Relaxed structures: Pa-3 RuSe2(100) on Pm-3m BaZrO3(100)

1 cell of RuSe2(100) on 2 of BaZrO3(100), with [001] along [011]; the film is strained by −0.4% and −0.4% in the plane and +0.3% along its normal. The learned potential PET-MAD placed the film on the substrate, for up to three pairs of terminations. DFT then relaxed up to 6 Å on each side of the interface, with the rest of the substrate held and the rest of the film rigid, and the same atoms of each slab alone.

The strained slab of Pa-3 RuSe2(100) alone (16 Ru and 32 Se atoms), relaxed in r2SCAN+rVV10:
48
Lattice="4.1947 4.1947 0 -4.1947 4.1947 0 0 0 35.84" pbc="T T F"
Se -1.365 1.849 6.786
Se 1.805 2.873 6.787
Ru -0.305 3.86 7.602
Ru 3.817 3.932 7.601
Se -2.413 5.01 8.164
Se 0.772 6.02 8.164
Se -0.286 2.937 9.749
Se 2.895 3.952 9.748
Ru 1.817 1.857 10.458
Ru 1.814 6.055 10.458
Se -3.467 3.954 11.185
Se -0.284 4.966 11.186
Se -1.374 1.861 12.723
Se 1.818 2.863 12.725
Ru -0.28 3.955 13.443
Ru 3.914 3.957 13.442
Se -2.377 5.049 14.159
Se 0.815 6.052 14.16
Se -0.281 2.95 15.711
Se 2.912 3.954 15.71
Ru 1.819 1.859 16.427
Ru 1.818 6.052 16.428
Se -3.47 3.958 17.145
Se -0.28 4.96 17.146
Se -1.374 1.861 18.695
Se 1.818 2.863 18.697
Ru -0.28 3.955 19.416
Ru 3.914 3.957 19.414
Se -2.377 5.049 20.132
Se 0.815 6.052 20.132
Se -0.281 2.95 21.684
Se 2.912 3.954 21.682
Ru 1.819 1.859 22.4
Ru 1.818 6.052 22.4
Se -3.47 3.958 23.118
Se -0.28 4.96 23.119
Se -1.353 1.865 24.668
Se 1.824 2.885 24.669
Ru -0.273 3.959 25.391
Ru 3.922 3.96 25.39
Se -2.379 5.039 26.087
Se 0.805 6.05 26.089
Se -0.313 2.912 27.72
Se 2.874 3.922 27.719
Ru -2.393 5.942 28.233
Ru 1.708 6.036 28.233
Se -3.473 3.94 29.066
Se -0.3 4.957 29.067

The interface (10 Ba, 30 O, 16 Ru, 32 Se and 10 Zr atoms), relaxed in r2SCAN+rVV10:
98
Lattice="4.1947 4.1947 0 -4.1947 4.1947 0 0 0 57.6" pbc="T T F"
O 0.002 2.095 6.785
O -2.094 4.192 6.786
O 2.101 4.192 6.786
Zr -2.099 6.288 6.812
O 0.002 6.289 6.785
Zr 2.095 6.288 6.812
Ba -0.002 4.192 8.719
Ba 4.193 4.192 8.719
O -2.095 2.096 8.795
O -2.095 6.29 8.795
O 0.001 2.095 10.905
Zr 2.095 2.096 10.915
O -2.094 4.194 10.907
O 2.1 4.194 10.907
O 0.001 6.289 10.905
Zr 2.095 6.291 10.915
Ba 0 0 12.99
O -2.097 2.097 12.99
O 2.097 2.097 12.99
Ba 0 4.195 12.99
Zr -2.097 2.097 15.087
O 0 2.097 15.087
Zr 2.097 2.097 15.087
O -2.097 4.195 15.087
O 2.097 4.195 15.087
O 0 6.292 15.087
Ba 0 0 17.185
O -2.097 2.097 17.185
O 2.097 2.097 17.185
Ba 0 4.195 17.185
Zr -2.097 2.097 19.282
O 0 2.097 19.282
Zr 2.097 2.097 19.282
O -2.097 4.195 19.282
O 2.097 4.195 19.282
O 0 6.292 19.282
O -2.118 2.132 21.378
Ba -0.002 4.193 21.354
Ba 4.192 4.194 21.353
O -2.065 6.274 21.378
O -0.001 2.159 23.417
O 2.156 4.197 23.416
Zr 2.085 2.088 23.516
O -2.183 4.195 23.536
O -0.003 6.208 23.536
Zr 2.086 6.282 23.516
Ba -0.013 4.104 25.417
Ba 4.103 4.181 25.41
O -1.933 2.063 25.568
O 2.055 2.27 25.566
Se -2.924 4.491 28.422
Se 0.226 5.534 28.419
Ru 2.312 2.326 29.174
Ru -1.938 2.381 29.174
Se 0.21 3.464 29.772
Se 3.393 4.474 29.771
Se -1.847 5.607 31.349
Se 1.341 6.613 31.349
Ru 0.25 0.327 32.061
Ru 0.256 4.516 32.061
Se -0.835 2.422 32.79
Se 2.351 3.431 32.791
Se -2.933 4.524 34.325
Se 0.259 5.527 34.327
Ru -1.84 2.426 35.044
Ru 2.356 2.424 35.045
Se 0.258 3.518 35.761
Se 3.45 4.521 35.762
Se -1.84 5.614 37.313
Se 1.353 6.617 37.312
Ru 0.259 0.326 38.03
Ru 0.26 4.523 38.029
Se -0.834 2.427 38.747
Se 2.355 3.429 38.748
Se -2.933 4.524 40.297
Se 0.259 5.527 40.299
Ru -1.84 2.426 41.016
Ru 2.356 2.424 41.018
Se 0.258 3.518 41.734
Se 3.45 4.521 41.734
Se -1.84 5.614 43.286
Se 1.353 6.617 43.284
Ru 0.259 0.326 44.002
Ru 0.26 4.523 44.002
Se -0.834 2.427 44.72
Se 2.355 3.429 44.721
Se -2.912 4.528 46.271
Se 0.265 5.549 46.271
Ru -1.831 2.429 46.992
Ru 2.362 2.428 46.993
Se 0.256 3.508 47.689
Se 3.44 4.519 47.691
Se -1.872 5.576 49.322
Se 1.315 6.586 49.321
Ru 0.148 0.311 49.835
Ru 0.242 4.412 49.835
Se -0.837 2.409 50.668
Se 2.336 3.426 50.669
